Relaxed crystal structures

K3VS4 (Cmc21), relaxed in r2SCAN+rVV10:
{"group": "Cmc2_1", "cell": {"a": 10.37, "b": 11.239, "c": 7.491}, "sites": [["K", "4a", 0, 0.1881, 0.526], ["K", "8b", 0.2146, 0.5405, 1.0202], ["V", "4a", 0, 0.2586, 0.0229], ["S", "4a", 0, 0.393, 0.2293], ["S", "4a", 0, 0.0834, 0.1415], ["S", "8b", 0.1694, 0.2793, 0.8601]]}

Cs2NaVS4 (Fddd), relaxed in r2SCAN+rVV10:
{"group": "Fddd", "origin": 2, "cell": {"a": 6.487, "b": 13.603, "c": 23.808}, "sites": [["Cs", "16g", 0.125, 0.125, 0.4455], ["Na", "8a", 0.125, 0.125, 0.125], ["V", "8b", 0.125, 0.125, 0.625], ["S", "32h", 0.0637, 0.2825, 0.9275]]}
